Relaxed structures: amorphous Sn53Hf23In17Ga7 oxide

A learned potential made each cell by melting and quenching, and DFT then relaxed it at 0 K.

A cell of the glass, with its volume free (Ga2Hf8In6O64Sn18), relaxed in r2SCAN+rVV10:
98
Lattice="10.7712 0 0 0 10.7712 0 0 0 10.7712" pbc="T T T"
O 3.84 6.189 0.052
O 3.096 0.754 0.377
O 7.646 3.023 0.359
Sn 1.86 2.322 0.514
O 1.459 4.302 0.539
O 8.466 8.535 0.717
O 8.933 6.096 0.971
O 0.737 9.397 1.045
Sn 10.365 7.806 1.13
O 3.626 8.81 1.162
O 6.49 10.199 1.207
Hf 9.217 4.094 1.264
In 7.61 1.186 1.517
Sn 3.186 4.957 1.454
O 6.14 7.201 1.656
O 0.875 1.158 1.873
Sn 2.235 10.294 1.92
O 4.973 4.373 2.156
O 9.113 2.327 2.472
O 2.619 3.184 2.465
Sn 7.361 8.923 2.638
O 10.544 4.535 2.678
Ga 4.461 8.198 2.731
O 7.816 4.536 2.846
O 8.682 10.408 2.76
O 3.602 0.447 3.038
O 2.23 5.822 3.01
O 6.438 1.82 3.14
In 4.479 2.419 3.079
O 10.534 7.4 3.094
Sn 6.211 5.652 3.153
Sn 10.225 0.942 3.389
O 2.82 8.796 3.589
O 5.615 9.349 3.631
O 7.661 7.185 3.734
Sn 1.301 4.049 3.842
O 4.678 6.702 3.83
O 0.502 10.129 3.947
In 9.297 5.913 4.129
Hf 1.477 7.403 4.235
Sn 7.633 2.899 4.341
O 0.78 2.214 4.541
O 5.981 4.235 4.757
O 8.826 1.223 4.925
Hf 4.201 10.476 4.889
O 0.5 5.558 5.022
O 4.234 1.822 5.102
O 9.097 3.978 5.065
O 2.617 3.884 5.586
O 2.356 0.117 5.824
O 2.614 6.65 5.773
In 4.6 6.82 5.921
Sn 0.467 10.065 5.928
O 0.513 8.093 5.973
O 4.073 8.869 6.137
O 6.862 2.282 6.231
O 5.921 10.625 6.165
O 9.234 9.637 6.315
Hf 1.855 2.043 6.394
Hf 5.056 3.129 6.449
O 8.934 6.215 6.398
Hf 7.857 0.416 6.53
O 6.398 7.555 6.694
Ga 9.523 4.35 6.797
Sn 1.624 5.311 6.785
O 0.435 3.657 7.147
O 4.948 5.09 7.127
O 0.342 0.855 7.18
Hf 9.729 7.897 7.55
O 3.478 2.158 7.611
Sn 5.479 9.133 7.557
In 7.154 5.95 7.707
O 8.13 4.142 7.974
O 0.259 6.301 7.99
O 8.675 1.445 8.132
O 7.349 9.799 8.146
O 5.566 3.158 8.547
O 4.196 7.131 8.472
O 2.391 4.929 8.622
O 10.489 9.355 8.706
O 8.459 7.164 8.971
O 4.262 9.935 8.993
Sn 10.313 0.53 9.088
Sn 7.433 2.697 9.191
Hf 4.399 4.938 9.193
In 4.264 1.375 9.463
O 0.916 1.796 9.632
Sn 0.637 5.244 9.702
O 6.348 5.482 9.715
O 6.319 1.033 9.807
O 6.127 8.325 9.961
O 9.901 4.06 10.135
Sn 4.074 8.174 10.13
Sn 7.304 10.013 10.135
O 3.73 3.371 10.515
O 8.923 0.383 10.57
O 0.851 6.898 10.724
Sn 7.378 6.875 10.723

A cell of the glass, with its volume free (Ga3Hf8In5O64Sn18), relaxed in r2SCAN+rVV10:
98
Lattice="10.8668 0 0 0 10.8668 0 0 0 10.8668" pbc="T T T"
O 0.117 1.531 0.095
O 5.725 3.966 0.202
O 1.341 6.996 0.209
Hf 1.516 10.817 0.28
Sn 4.189 2.422 0.363
O 4.124 6.78 0.35
O 8.052 10.045 0.391
O 5.363 9.273 0.49
Ga 9.334 0.531 0.655
O 0.435 4.539 0.997
O 2.726 9.453 1.148
O 5.407 1.032 1.227
Sn 10.473 6.481 1.27
Sn 7.294 8.445 1.364
O 10.751 10.244 1.388
O 2.701 1.167 1.537
Sn 5.047 5.326 1.5
O 3.577 3.647 1.786
Sn 2.725 7.511 1.792
O 8.63 1.687 1.93
Hf 9.618 3.514 1.859
O 9.226 8.027 1.936
O 6.479 6.69 2.205
Hf 4.442 10.327 2.16
O 9.048 5.449 2.267
O 0.838 7.455 2.674
O 3.647 6 2.808
O 6.369 9.559 2.802
O 0.174 2.662 2.929
Sn 2.141 2.697 2.922
Sn 10.518 9.1 3.071
O 5.822 4.444 3.198
O 3.863 8.516 3.158
O 8.522 3.575 3.735
Hf 7.544 5.413 3.752
O 9.214 10.484 3.807
O 4.203 0.102 4.013
Hf 8.596 1.577 4.005
In 5.707 8.094 4.114
O 7.783 7.392 4.248
O 2.48 4.052 4.343
O 0.877 10.138 4.367
Sn 4.214 4.935 4.491
O 2.045 1.585 4.576
O 6.932 1.468 4.941
O 10.239 8.272 5.147
O 5.679 6.254 5.19
Sn 2.686 10.652 5.174
O 9.906 1.442 5.684
Sn 10.067 10.23 5.7
O 5.408 3.951 5.846
O 8.186 5.436 5.935
O 3.119 6.113 5.851
O 5.054 8.865 6.015
In 0.939 2.383 6.134
O 0.177 4.477 6.108
Sn 8.591 7.577 6.053
O 8.023 9.554 6.125
O 2.285 9.084 6.443
Sn 6.274 2.304 6.606
O 4.855 0.838 6.859
O 2.062 0.649 6.978
Sn 3.647 7.712 6.988
Sn 6.286 10.113 7.003
O 2.632 3.375 7.096
Sn 1.816 5.133 7.064
Hf 6.265 5.462 7.145
O 8.503 3.066 7.427
Sn 9.539 4.777 7.442
O 7.217 7.409 7.528
O 7.345 0.854 7.59
O 9.832 6.962 7.705
O 10.217 10.445 7.667
O 2.026 6.835 8.034
Sn 9.277 1.302 8.079
O 6.023 3.643 8.14
O 4.883 6.531 8.169
Ga 2.089 10.028 8.21
In 3.446 1.869 8.277
O 0.098 2.401 8.287
O 7.9 5.245 8.67
O 3.595 8.863 8.689
O 0.363 5.002 8.78
O 6.172 9.557 8.879
Ga 8.212 7.026 9.145
Hf 0.537 7.381 9.276
O 2.613 0.403 9.546
O 0.905 9.314 9.511
O 5.106 1.691 9.591
In 7.362 3.431 9.78
Hf 5.048 8.013 9.821
O 8.321 1.347 9.923
O 2.589 3.086 9.994
Sn 0.529 3.371 10.087
In 6.426 0.188 10.347
O 9.689 6.983 10.307
O 6.951 7.374 10.444
O 9.239 3.713 10.691

A cell of the glass, with its volume free (Ga2Hf8In6O64Sn18), relaxed in r2SCAN+rVV10:
98
Lattice="10.7321 0 0 0 10.7321 0 0 0 10.7321" pbc="T T T"
O 10.677 1.607 0.157
O 3.508 8.373 0.256
O 6.011 9.151 0.277
O 8.097 2.864 0.362
O 8.81 8.283 0.456
O 3.164 0.227 0.566
O 2.364 3.025 0.56
Sn 6.809 4.415 0.758
Hf 4.19 2.187 0.993
O 7.944 0.426 1.056
O 1.242 7.373 1.099
O 0.775 9.861 1.166
O 3.105 5.284 1.44
O 5.865 6.216 1.352
Sn 9.405 1.748 1.721
In 10.19 8.153 1.862
Sn 2.477 8.989 1.946
Sn 6.381 10.211 1.922
O 10.595 3.409 2.275
O 5.49 3.755 2.331
O 5.294 1.144 2.428
Sn 1.902 3.914 2.401
O 8.019 4.647 2.387
Sn 4.548 5.738 2.785
O 3.143 2.363 2.855
O 3.4 7.459 3.086
O 0.893 5.581 3.247
O 4.799 9.631 3.201
O 10.097 0.579 3.334
O 7.956 2.036 3.256
Sn 9.76 4.987 3.307
O 7.624 9.502 3.296
O 9.229 6.928 3.376
O 0.876 8.401 3.397
O 2.358 10.483 3.488
Sn 6.946 3.694 3.832
Hf 3.999 0.86 4.039
O 3.097 4.891 4.062
O 6.007 5.669 4.211
Sn 8.281 0.364 4.397
Hf 1.969 6.969 4.538
Sn 0.66 10.055 4.61
In 8.137 7.862 4.827
O 8.818 4.169 4.869
Ga 4.686 8.843 4.861
O 6.269 0.82 5.124
O 9.465 9.528 5.083
O 0.756 3.31 5.221
O 3.292 2.147 5.513
O 3.824 7.411 5.628
O 6.387 8.756 5.624
O 6.293 3.497 5.683
O 1.447 8.516 5.803
O 3.883 10.301 5.796
Sn 2.532 4.019 5.866
O 8.81 1.386 6.101
Ga 5.883 5.39 6.095
O 1.397 5.815 6.113
O 0.8 0.435 6.305
Sn 9.863 3.154 6.317
O 7.536 6.458 6.331
O 4.152 4.928 6.628
Sn 6.183 1.81 6.87
In 2.781 0.971 7.203
In 2.98 8.405 7.313
O 8.663 9.356 7.39
Sn 6.629 9.05 7.548
Sn 9.902 0.313 7.582
O 9.704 4.721 7.568
O 4.5 2.288 7.857
O 10.376 2.237 8.042
O 2.202 4.114 7.993
O 6.164 5.079 7.998
Hf 0.707 5.873 8.036
O 6.072 0.1 8.235
O 7.423 2.516 8.236
Hf 8.103 5.819 8.222
O 9.83 7.034 8.489
O 4.93 8.393 8.495
Hf 4.391 4.235 8.578
O 2.957 10.07 8.553
O 1.958 7.258 8.705
O 7.388 7.753 8.883
O 0.245 9.806 8.909
O 2.018 1.545 9.069
O 8.711 0.131 9.317
Sn 9.231 8.773 9.368
In 0.891 3.146 9.679
O 4.132 5.917 9.68
Hf 7.316 1.393 9.893
Hf 4.467 10.01 9.903
O 0.877 5.199 9.984
O 7.592 5.586 10.14
In 5.824 7.161 10.242
Sn 1.294 0.167 10.307
O 5.266 3.505 10.425
O 5.448 0.944 10.578
Sn 2.454 6.507 10.593

A cell of the glass, with its volume free (Ga2Hf8In6O66Sn19), relaxed in r2SCAN+rVV10:
101
Lattice="10.7195 0 0 0 10.7195 0 0 0 10.7195" pbc="T T T"
O 8.729 6.018 0.161
O 10.255 0.342 0.296
O 9.128 2.886 0.447
O 5.436 7.003 0.384
O 1.899 2.759 0.539
In 3.238 6.478 0.518
Sn 9.406 9.26 0.521
Hf 10.162 4.607 0.635
Sn 7.175 2.649 0.681
O 2.681 0.399 0.904
O 2.631 8.446 0.891
O 1.206 5.502 1.22
Sn 6.993 6.029 1.223
Sn 4.598 1.001 1.392
Hf 0.78 1.231 1.608
O 10.094 7.964 1.895
O 0.256 3.193 2.132
O 8.449 10.06 2.148
O 6.562 1.37 2.16
O 6.548 4.287 2.173
Sn 2.247 3.835 2.338
O 3.63 5.324 2.398
O 4.092 2.656 2.629
O 9.448 5.105 2.576
O 7.34 7.403 2.631
Sn 2.559 9.179 2.846
O 0.895 10.278 2.815
Ga 0.207 6.387 2.877
O 4.292 10.569 3.002
O 9.831 1.409 3.315
O 3.991 7.91 3.342
O 1.845 1.82 3.476
O 1.616 7.486 3.486
Sn 8.93 8.592 3.472
Sn 7.879 0.773 3.679
Sn 5.428 4.014 3.849
O 1.234 4.93 3.845
Hf 9.881 3.466 3.89
In 5.886 8.068 4.011
O 7.861 2.84 4.115
Hf 3.056 6.196 4.19
Sn 3.576 1.234 4.355
O 5.229 6.047 4.41
O 9.869 7.106 4.365
O 7.252 9.591 4.383
Hf 0.504 0.536 4.803
O 3.58 4.21 4.848
O 9.703 9.932 4.869
O 2.593 10.144 4.878
O 5.198 2.205 5.02
O 0.089 2.507 5.517
O 9.143 4.396 5.622
O 7.378 7.059 5.605
O 7.623 0.947 5.786
O 6.191 4.332 5.863
Sn 9.187 6.393 6.069
O 5.3 8.434 6.091
O 2.889 1.769 6.223
O 3.365 6.783 6.15
Sn 7.53 2.892 6.282
Hf 4.072 3.366 6.642
O 0.351 5.824 6.588
Sn 5.715 6.417 6.553
In 7.835 9.753 6.636
O 0.816 0.039 6.724
In 3.464 9.125 6.717
Hf 10.595 3.854 7.235
O 9.223 8.132 7.245
O 2.081 4.249 7.351
O 1.622 8.286 7.379
Sn 2.026 6.326 7.532
O 8.911 2.779 7.713
Ga 2.025 1.028 7.808
O 5.931 2.645 7.766
O 4.651 5.149 7.786
O 8.867 5.474 7.873
Sn 0.061 9.358 8.02
O 3.655 0.047 8.18
O 6.379 9.782 8.167
O 9.188 10.516 8.211
O 6.639 6.98 8.411
O 0.814 2.269 8.505
O 3.591 2.753 8.646
In 5.688 0.851 8.897
O 3.911 8.214 9.024
Sn 8.635 7.012 9.071
O 1.343 10.385 9.234
In 9.462 1.534 9.32
Sn 5.17 3.966 9.376
O 0.044 4.393 9.415
O 2.115 6.008 9.436
Hf 2.06 3.856 9.535
Sn 5.838 8.43 9.617
O 10.27 8.184 9.693
O 7.483 1.24 9.986
Sn 2.997 9.732 10.069
O 6.814 4.418 10.351
O 7.75 8.45 10.362
O 3.751 4.552 10.6
O 4.995 10.195 10.635
O 5.23 2.236 10.663

A cell of the glass, with its volume free (Ga2Hf8In6O64Sn18), relaxed in r2SCAN+rVV10:
98
Lattice="10.7513 0 0 0 10.7513 0 0 0 10.7513" pbc="T T T"
O 6.693 7.261 0.033
O 2.672 1.171 0.134
In 2.025 6.47 0.225
O 10.058 8.942 0.42
Sn 4.238 10.693 0.565
O 4.978 8.84 0.795
Hf 0.996 10.668 0.933
O 10.118 1.182 0.998
O 4.36 3.493 1.003
O 8.563 5.632 1.214
O 7.103 2.654 1.325
O 1.835 4.588 1.411
Hf 8.723 10.321 1.409
O 2.685 9.795 1.611
Sn 10.003 7.196 1.752
Hf 6.357 7.845 1.924
O 6.773 10.211 1.936
O 1.444 7.435 2.072
O 5.897 5.891 2.282
O 8.372 8.284 2.274
O 4.498 1.032 2.363
O 1.488 1.382 2.424
In 8.233 4.048 2.503
O 10.559 10.116 2.625
Sn 4.721 4.391 2.712
Sn 6.454 1.199 2.996
O 8.477 1.015 3.101
O 10.156 3.266 3.074
Sn 0.988 4.507 3.221
O 4.681 8.104 3.18
Sn 2.686 8.596 3.156
O 10.35 5.973 3.287
Hf 10.449 1.24 3.499
O 2.988 3.581 3.573
Sn 2.997 1.384 3.725
O 6.019 3.178 3.678
O 7.989 5.233 4.172
O 2.917 10.207 4.415
O 4.593 5.316 4.636
O 5.906 0.574 4.807
O 1.195 2.157 4.814
Ga 4.642 7.153 4.784
O 2.802 7.437 4.764
O 1.444 5.138 5.081
O 10.363 0.272 5.404
In 6.476 4.613 5.381
In 9.5 6.032 5.377
O 0.142 7.795 5.443
O 3.789 2.02 5.462
Hf 2.987 3.937 5.796
O 8.366 7.824 5.758
O 7.466 2.758 5.922
O 5.484 8.274 5.906
Sn 9.635 9.311 6.182
In 4.123 9.883 6.174
Hf 5.665 1.872 6.322
Sn 1.716 7.006 6.417
O 10.015 4.304 6.649
Sn 0.684 1.574 6.681
O 4.896 3.834 6.838
O 7.525 5.389 6.997
O 3.072 5.608 7.014
O 2.186 0.393 7.171
O 2.804 8.517 7.218
O 8.192 10.274 7.171
O 1.697 3.249 7.266
In 7.011 7.578 7.289
O 5.284 0.327 7.451
Sn 8.354 3.507 7.552
O 0.007 9.168 7.848
O 9.838 1.914 7.922
O 0.456 6.415 7.943
O 5.312 6.711 8.174
O 6.933 2.259 8.468
Sn 0.412 4.421 8.46
Sn 4.278 5.067 8.628
Sn 1.974 9.77 8.584
Hf 7.077 0.102 8.667
O 6.421 9.006 8.784
O 8.589 7.207 8.851
O 9.127 4.34 9.249
Sn 10.403 7.866 9.349
O 4.093 3.17 9.351
O 2.161 4.85 9.474
O 3.775 9.715 9.507
O 0.667 0.116 9.691
O 6.299 4.646 9.708
Sn 4.984 8.003 9.719
Ga 10.07 1.442 9.808
O 0.585 2.909 9.898
O 1.568 8.271 9.881
O 8.484 0.28 10.138
Sn 7.899 5.78 10.101
O 5.715 0.839 10.34
O 3.975 6.374 10.334
Sn 5.896 2.822 10.399
Hf 2.49 3.17 10.723
O 10.648 6.36 10.729

A cell of the glass, with its volume free (Ga4Hf7In6O65Sn18), relaxed in r2SCAN+rVV10:
100
Lattice="10.8479 0 0 0 10.8479 0 0 0 10.8479" pbc="T T T"
O 10.137 0.079 0.015
In 2.586 2.691 0.225
Sn 3.398 6.144 0.228
O 7.225 1.191 0.317
O 1.517 6.727 0.261
O 7.291 9.203 0.307
O 10.112 7.943 0.498
Sn 8.333 4.597 0.733
Ga 9.003 1.296 0.801
O 7.504 6.431 1.05
Sn 1.132 10.539 0.964
O 3.228 4.407 1.141
O 2.378 8.96 1.31
Sn 6.258 10.666 1.396
O 1.591 1.513 1.629
Sn 8.434 8.148 1.636
O 6.57 4.111 1.898
Hf 0.77 7.674 2.098
O 4.192 6.671 2.203
O 0.058 9.703 2.386
O 9.291 4.432 2.501
Sn 6.099 6.038 2.523
O 5.549 9.184 2.543
O 9.245 1.467 2.59
O 8.073 9.785 2.786
O 9.77 7.303 2.951
Hf 3.592 8.993 3.028
O 6.205 0.783 3.125
O 1.437 6.11 3.085
O 3.298 0.015 3.202
In 2.892 4.677 3.18
O 3.904 2.862 3.438
In 5.999 2.804 3.498
Sn 10.125 2.997 3.542
O 1.22 3.4 3.528
O 7.23 7.42 3.453
Sn 2.265 1.619 3.631
O 1.857 8.426 3.836
In 9.714 10.552 3.963
O 5.856 5.007 4.226
O 0.341 1.133 4.347
Hf 6.509 9.708 4.403
Sn 8.9 7.191 4.749
Ga 1.953 6.917 4.864
O 4.677 8.68 4.91
O 3.281 5.682 5.001
O 10.004 8.88 5.251
O 8.046 10.843 5.304
O 9.471 2.76 5.439
O 2.569 1.7 5.594
O 6.298 2.716 5.595
O 8.84 5.347 5.574
O 0.258 6.688 5.571
O 5.599 0.15 5.773
O 7.473 8.157 5.851
Sn 4.998 5.321 5.961
In 0.564 1.768 6.411
Hf 4.319 1.673 6.534
Sn 7.932 3.534 6.54
O 2.314 8.044 6.465
O 1.024 3.861 6.676
O 4.077 3.791 6.837
Hf 0.412 8.554 6.823
Sn 10.485 5.349 6.88
Sn 4.169 8.789 6.895
O 0.51 10.557 6.994
Sn 7.204 0.302 7.136
O 6.56 4.889 7.242
O 3.487 10.672 7.214
O 4.859 6.827 7.292
Ga 8.014 8.276 7.643
O 9.677 7.258 7.704
O 6.288 9.407 7.846
O 7.757 2.053 7.941
O 9.297 4.203 7.959
Hf 2.455 4.033 8.116
O 8.749 10.038 8.133
O 2.948 2.071 8.234
O 5.439 1.121 8.27
O 1.035 5.895 8.306
O 10.566 1.814 8.404
Sn 5.849 5.752 8.937
O 0.456 8.782 8.931
O 3.961 8.921 8.939
Sn 10.588 10.731 8.888
O 7.175 7.294 9.021
Hf 3.673 0.238 9.221
O 3.85 5.065 9.323
Ga 10.278 3.449 9.401
In 6.261 2.374 9.717
Sn 10.808 6.932 9.72
O 1.283 3.615 9.776
Sn 5.834 8.719 9.783
O 1.765 0.187 9.971
O 6.819 4.341 10.026
O 9.814 5.277 10.308
O 4.341 1.84 10.545
O 5.148 6.931 10.534
O 9.187 2.9 10.802
O 4.938 10.261 10.766
